Relaxed surfaces of ZrPtSi (Pnma)

Miller indices refer to the conventional cell with roughly a = 6.6 Å, b = 3.9 Å, c = 7.5 Å. A slab's termination, or an adsorbate's site, needn't be the most stable one. Unless it was free, the lattice is the bulk crystal's, which may come from another functional.

A (210) slab (20 Pt, 20 Si and 20 Zr atoms), relaxed in r2SCAN:
60
Lattice="7.5665 0 0 0 10.2548 0 0 0 26.522" pbc="T T F"
Si 0.934 0.366 7.496
Si 2.849 5.494 7.496
Zr 2.378 2.822 7.778
Zr 1.406 7.949 7.778
Pt 0.54 5.047 8.23
Pt 3.244 10.174 8.23
Pt 7.132 2.224 8.419
Pt 4.218 7.352 8.419
Si 4.734 1.805 8.648
Si 6.616 6.933 8.648
Zr 5.176 4.522 8.685
Zr 6.174 9.65 8.685
Si 0.906 3.407 10.057
Si 2.877 8.535 10.057
Zr 1.365 0.662 10.277
Zr 2.419 5.789 10.277
Pt 3.315 2.843 10.576
Pt 0.468 7.97 10.576
Pt 4.302 0.121 10.906
Pt 7.047 5.248 10.906
Zr 6.188 2.328 11.218
Zr 5.162 7.455 11.218
Si 4.69 4.728 11.42
Si 6.659 9.855 11.42
Si 2.882 1.236 12.574
Si 0.901 6.364 12.574
Zr 1.356 3.626 12.739
Zr 2.427 8.754 12.739
Pt 0.491 0.718 13.149
Pt 3.292 5.845 13.149
Pt 4.274 3.11 13.373
Pt 7.075 8.237 13.373
Zr 5.139 0.202 13.783
Zr 6.21 5.329 13.783
Si 6.665 2.591 13.948
Si 4.685 7.719 13.948
Si 2.876 4.227 15.102
Si 0.907 9.355 15.102
Zr 2.405 1.5 15.304
Zr 1.379 6.628 15.304
Pt 0.519 3.707 15.616
Pt 3.264 8.834 15.616
Pt 7.098 0.985 15.946
Pt 4.252 6.112 15.946
Zr 5.148 3.166 16.245
Zr 6.202 8.293 16.245
Si 4.689 0.42 16.465
Si 6.661 5.548 16.465
Zr 2.391 4.433 17.837
Zr 1.393 9.56 17.837
Si 0.951 2.022 17.874
Si 2.832 7.15 17.874
Pt 3.349 1.603 18.103
Pt 0.435 6.731 18.103
Pt 7.027 3.908 18.292
Pt 4.323 9.036 18.292
Zr 6.161 1.006 18.744
Zr 5.189 6.133 18.744
Si 4.717 3.461 19.026
Si 6.632 8.589 19.026

A (101) slab (12 Pt, 12 Si and 12 Zr atoms), relaxed in r2SCAN:
36
Lattice="3.9122 0 0 0 10.0594 0 0 0 28.5361" pbc="T T F"
Si 0.978 7.539 7.503
Zr 2.934 9.561 7.67
Zr 0.978 4.681 7.926
Si 0.978 1.265 8.391
Pt 2.934 2.651 8.377
Pt 2.934 6.826 8.817
Pt 0.978 8.882 9.703
Si 2.934 4.58 9.871
Pt 0.978 3.137 10.421
Zr 2.934 0.918 10.723
Zr 0.978 6.153 11.001
Si 2.934 8.223 11.051
Si 0.978 1.832 12.495
Zr 2.934 3.912 12.564
Zr 0.978 9.156 12.775
Pt 2.934 6.959 13.206
Si 0.978 5.504 13.702
Pt 2.934 1.173 13.848
Pt 0.978 3.195 14.688
Si 2.934 8.923 14.834
Pt 0.978 7.469 15.33
Zr 2.934 5.271 15.761
Zr 0.978 0.456 15.972
Si 2.934 2.536 16.041
Si 0.978 6.204 17.485
Zr 2.934 8.274 17.535
Zr 0.978 3.45 17.813
Pt 2.934 1.231 18.115
Si 0.978 9.847 18.665
Pt 2.934 5.546 18.833
Pt 0.978 7.601 19.719
Si 2.934 3.103 20.145
Pt 0.978 1.717 20.159
Zr 2.934 9.746 20.61
Zr 0.978 4.866 20.866
Si 2.934 6.889 21.033

A (112) slab (20 Pt, 20 Si and 20 Zr atoms), relaxed in r2SCAN:
60
Lattice="7.697 0 0 -3.7201 10.132 0 0 0 26.4024" pbc="T T F"
Si -0.794 4.859 7.534
Si 2.317 2.188 7.618
Pt 0.658 6.829 7.788
Zr 4.348 4.039 7.92
Zr 2.716 9.068 8.069
Pt -2.194 10.13 8.217
Pt 4.457 1.156 8.282
Zr -0.533 2.199 8.425
Zr -2.141 7.098 8.544
Si -0.015 8.996 8.546
Si 2.956 6.344 8.6
Pt 1.48 4.244 8.674
Pt -1.188 4.632 10.026
Si 0.113 0.045 10.125
Si 5.006 2.669 10.146
Zr 2.343 1.823 10.407
Zr 0.772 6.832 10.469
Pt 3.623 7.798 10.636
Pt -1.364 8.998 10.722
Zr 1.447 10.008 10.875
Zr 3.577 4.888 10.983
Si 0.979 4.102 11.176
Pt -0.52 2.108 11.348
Si -1.886 6.652 11.311
Pt 4.507 2.365 12.523
Si 2.999 0.39 12.636
Si 2.13 7.961 12.617
Zr -3.359 9.721 12.898
Zr -1.22 4.565 12.985
Pt 1.653 5.582 13.133
Pt 4.313 6.791 13.27
Zr -0.511 7.808 13.418
Zr 1.628 2.652 13.504
Si 6.687 1.851 13.766
Si 3.835 4.411 13.785
Pt 1.458 10.008 13.88
Pt 2.508 0.133 15.054
Si 0.154 5.721 15.092
Si -2.711 8.271 15.227
Zr 2.388 7.485 15.419
Zr 4.518 2.365 15.527
Pt -0.368 3.374 15.681
Pt 2.343 4.575 15.766
Zr 5.194 5.541 15.933
Zr 7.343 0.417 15.996
Si 1.875 2.196 16.278
Si 0.959 9.704 16.256
Pt -0.544 7.741 16.376
Pt 4.486 8.129 17.728
Si 3.01 6.028 17.802
Si 5.98 3.377 17.856
Zr 0.409 5.275 17.858
Zr 2.522 0.042 17.977
Pt 5.228 1.085 18.12
Pt 0.462 2.243 18.185
Zr 3.249 3.305 18.333
Zr 1.618 8.333 18.482
Pt 5.307 5.544 18.614
Si 7.369 0.053 18.784
Si -0.937 7.514 18.868

A (013) slab (20 Pt, 20 Si and 20 Zr atoms), relaxed in r2SCAN:
60
Lattice="6.6286 0 0 0 13.9643 0 0 0 24.3944" pbc="T T F"
Si 1.867 1.926 7.587
Si 1.447 8.908 7.587
Zr 0.145 6.449 7.704
Zr 3.17 13.431 7.704
Pt 2.297 4.364 8.029
Si 4.804 4.614 8.028
Pt 1.017 11.346 8.029
Si 5.139 11.596 8.028
Pt 4.237 2.202 8.201
Pt 5.705 9.184 8.201
Zr 6.477 0.118 8.391
Zr 3.466 7.101 8.391
Zr 0.134 3.205 9.473
Zr 3.18 10.187 9.473
Si 1.564 5.693 9.917
Si 1.751 12.675 9.917
Pt 2.289 1.08 9.99
Pt 1.025 8.063 9.99
Pt 5.665 5.869 10.224
Pt 4.278 12.851 10.224
Si 4.869 1.28 10.294
Si 5.074 8.262 10.294
Zr 3.497 3.801 10.561
Zr 6.446 10.783 10.561
Zr 3.183 6.88 11.754
Zr 0.131 13.863 11.754
Si 1.525 2.388 11.911
Si 1.789 9.37 11.911
Pt 0.979 4.776 12.12
Pt 2.336 11.758 12.12
Pt 5.65 2.612 12.275
Pt 4.293 9.594 12.275
Si 5.103 5 12.484
Si 4.84 11.982 12.484
Zr 3.445 0.508 12.64
Zr 6.498 7.49 12.64
Zr 3.132 3.587 13.833
Zr 0.183 10.569 13.833
Si 1.759 6.108 14.1
Si 1.555 13.09 14.1
Pt 0.964 1.519 14.171
Pt 2.351 8.501 14.171
Pt 4.339 6.308 14.405
Pt 5.604 13.29 14.405
Si 5.065 1.695 14.477
Si 4.878 8.677 14.477
Zr 6.495 4.183 14.922
Zr 3.448 11.165 14.922
Zr 3.163 0.287 16.003
Zr 0.152 7.27 16.003
Pt 2.391 5.186 16.193
Pt 0.923 12.168 16.193
Si 1.824 2.774 16.367
Pt 4.331 3.024 16.365
Si 1.49 9.757 16.367
Pt 5.612 10.006 16.365
Zr 6.484 0.939 16.691
Zr 3.459 7.922 16.691
Si 4.762 5.462 16.807
Si 5.181 12.444 16.807
